Relaxed structures: Sc2PBr3

In Sc2PBr3, one P atom in 4 was replaced by S, Se or Te. All runs used one cell of 24 atoms, in which the atoms and the lattice relaxed.

S substituting for P in Sc2PBr3 (P4/mmm), 1 in 4, relaxed in PBE (GPAW):
{"group": "I4/mmm", "cell": {"a": 10.736, "c": 10.639}, "sites": [["Br", "8h", 0.2498, 0.2498, 0.5], ["Br", "16n", 0, 0.2486, 0.2514], ["P", "2a", 0, 0, 0], ["P", "4c", 0, 0.5, 0], ["S", "2b", 0, 0, 0.5], ["Sc", "8i", 0, 0.247, 0], ["Sc", "8j", 0, 0.2577, 0.5]]}

Se substituting for P in Sc2PBr3 (P4/mmm), 1 in 4, relaxed in PBE (GPAW):
{"group": "I4/mmm", "cell": {"a": 10.808, "c": 10.634}, "sites": [["Br", "8h", 0.2499, 0.2499, 0], ["Br", "16n", 0, 0.2497, 0.2507], ["P", "2a", 0, 0, 0], ["P", "4c", 0, 0.5, 0], ["Sc", "8i", 0, 0.2451, 0], ["Sc", "8j", 0, 0.2635, 0.5], ["Se", "2b", 0, 0, 0.5]]}

Te substituting for P in Sc2PBr3 (P4/mmm), 1 in 4, relaxed in PBE (GPAW):
{"group": "I4/mmm", "cell": {"a": 10.941, "c": 10.626}, "sites": [["Br", "8h", 0.2491, 0.2491, 0], ["Br", "16n", 0, 0.2522, 0.2495], ["P", "2a", 0, 0, 0], ["P", "4c", 0, 0.5, 0], ["Sc", "8i", 0, 0.242, 0], ["Sc", "8j", 0, 0.2715, 0.5], ["Te", "2b", 0, 0, 0.5]]}
